Relaxed surfaces of CdO (P63/mmc)

Miller indices refer to the conventional cell with roughly a = 3.9 Å, c = 4.8 Å. A slab's termination, or an adsorbate's site, needn't be the most stable one. Unless it was free, the lattice is the bulk crystal's, which may come from another functional.

A (0001) slab (6 Cd and 6 O atoms), relaxed in r2SCAN:
12
Lattice="3.8664 0 0 -1.9332 3.3484 0 0 0 26.215" pbc="T T F"
Cd 1.933 1.116 7.207
O 0 2.232 7.184
O 1.933 1.116 9.556
Cd 0 2.232 9.552
Cd 1.933 1.116 11.924
O 0 2.232 11.921
O 1.933 1.116 14.294
Cd 0 2.232 14.291
Cd 1.933 1.116 16.663
O 0 2.232 16.659
O 1.933 1.116 19.031
Cd 0 2.232 19.008
